Relaxed structures: I-42d AgInTe2(001) on F-43m CdTe(100)

1 cell of AgInTe2(001) on 2 of CdTe(100), with [100] along [001]; the film is strained by +0.5% and +0.5% in the plane and −0.6% along its normal. The learned potential PET-MAD placed the film on the substrate, for up to three pairs of terminations. DFT then relaxed up to 6 Å on each side of the interface, with the rest of the substrate held and the rest of the film rigid, and the same atoms of each slab alone.

The interface (7 Ag, 14 Cd, 7 In and 28 Te atoms), relaxed in r2SCAN+rVV10:
56
Lattice="4.6152 4.6152 0 -4.6152 4.6152 0 0 0 60.48" pbc="T T F"
Te -0.024 2.299 7.481
Cd 0.013 4.02 9.542
Cd 0.002 0.595 9.552
Te -2.304 4.622 11.066
Te 2.309 4.622 11.077
Cd -2.283 6.926 12.721
Cd 2.286 6.935 12.723
Te 0 2.308 14.343
Te 0 6.923 14.343
Cd 0 0 15.975
Cd 0 4.615 15.975
Te -2.308 4.615 17.607
Te 2.308 4.615 17.607
Cd -2.308 2.308 19.238
Cd 2.308 2.308 19.238
Te 0 2.308 20.87
Te 0 6.923 20.87
Cd 0 0 22.502
Cd 0 4.615 22.502
Te -2.308 4.615 24.134
Te 2.308 4.615 24.134
Cd 2.308 6.92 25.747
Cd 2.306 2.308 25.763
Te -0.012 2.336 27.379
Te 0.009 6.925 27.378
Cd 0.006 0.017 28.975
Cd -0.005 4.633 29.028
Te -2.33 4.599 30.639
Te 2.325 4.651 30.624
In 2.301 2.322 32.182
Ag 2.299 6.915 32.227
Te -0.006 2.321 33.77
Te -0.005 6.974 33.776
Ag 0 0.034 35.34
In -0.005 4.648 35.345
Te 2.323 4.641 36.918
Te -2.333 4.669 36.917
In -2.31 2.348 38.492
Ag 2.305 2.349 38.495
Te 0.009 2.369 40.073
Te -0.016 6.943 40.071
In -0.005 0.041 41.645
Ag -0.005 4.659 41.647
Te -2.292 4.641 43.222
Te 2.283 4.669 43.221
Ag -2.31 2.349 44.8
In 2.305 2.348 44.797
Te -0.016 2.328 46.376
Te 0.009 6.984 46.377
In 0.042 4.635 47.927
Ag 4.37 4.679 47.963
Te -2.37 4.744 49.386
Te 2.22 4.553 49.711
In 1.648 7.038 50.846
Ag -1.426 6.571 51.13
Te 0.181 7.55 52.999

The strained slab of I-42d AgInTe2(001) alone (7 Ag, 7 In and 14 Te atoms), relaxed in r2SCAN+rVV10:
28
Lattice="4.6152 4.6152 0 -4.6152 4.6152 0 0 0 35.84" pbc="T T F"
Te 2.949 4.49 6.579
Ag 1.921 6.087 8.434
In 2.359 3.01 8.686
Te -0.113 2.426 9.853
Te 0.067 7.009 10.161
Ag 0.008 0.259 11.577
In -0.022 4.608 11.626
Te 2.323 4.641 13.185
Te -2.333 4.669 13.184
In -2.31 2.348 14.759
Ag 2.305 2.349 14.762
Te 0.009 2.369 16.34
Te -0.016 6.943 16.338
In -0.005 0.041 17.912
Ag -0.005 4.659 17.915
Te -2.292 4.641 19.49
Te 2.283 4.669 19.489
Ag -2.31 2.349 21.067
In 2.305 2.348 21.064
Te -0.016 2.328 22.643
Te 0.009 6.984 22.645
In 0.042 4.635 24.195
Ag 4.37 4.679 24.231
Te -2.37 4.744 25.654
Te 2.22 4.553 25.979
In 1.648 7.038 27.114
Ag -1.426 6.571 27.398
Te 0.181 7.55 29.267

The interface (7 Ag, 14 Cd, 7 In and 28 Te atoms), relaxed in r2SCAN+rVV10:
56
Lattice="4.6152 4.6152 0 -4.6152 4.6152 0 0 0 57.6" pbc="T T F"
Cd 2.305 2.304 6.917
Te 0.319 6.923 6.949
Te -0.323 2.311 6.953
Cd 0 0.001 8.629
Cd 0 4.618 8.633
Te -2.309 4.63 10.28
Te 2.308 4.602 10.28
Cd -2.308 2.308 11.905
Cd 2.308 2.308 11.905
Te 0 2.308 13.537
Te 0 6.923 13.537
Cd 0 0 15.168
Cd 0 4.615 15.168
Te -2.308 4.615 16.8
Te 2.308 4.615 16.8
Cd -2.308 2.308 18.432
Cd 2.308 2.308 18.432
Te 0 2.308 20.063
Te 0 6.923 20.063
Cd 0 0 21.695
Cd 0 4.615 21.695
Te 2.294 4.656 23.278
Te -2.295 4.767 23.354
Cd -2.305 2.405 24.844
Cd 2.096 2.524 25.069
Te -0.047 6.558 26.421
Te -0.146 1.785 26.539
Cd -0.658 3.902 28.215
Te 0.95 8.011 28.593
Ag 0.055 1.258 29.635
In 0.335 5.584 30.107
Te -2.196 6.208 31.321
Te 2.676 6.127 31.57
Ag -2.034 3.985 32.983
In 2.601 3.764 33.078
Te 0.264 3.778 34.618
Te 0.304 8.364 34.619
In 0.287 1.456 36.193
Ag 0.286 6.072 36.196
Te -2.009 6.093 37.774
Te 2.581 6.051 37.772
In -2.023 3.765 39.346
Ag 2.591 3.767 39.348
Te 0.304 3.749 40.924
Te 0.264 8.393 40.923
Ag 0.286 1.457 42.501
In 0.287 6.072 42.498
Te -2.034 6.051 44.077
Te 2.606 6.093 44.079
In 2.638 3.743 45.628
Ag -2.264 3.788 45.664
Te 0.226 3.852 47.087
Te 0.201 8.277 47.412
In -0.371 1.531 48.548
Ag 1.17 5.679 48.832
Te -1.838 2.043 50.7
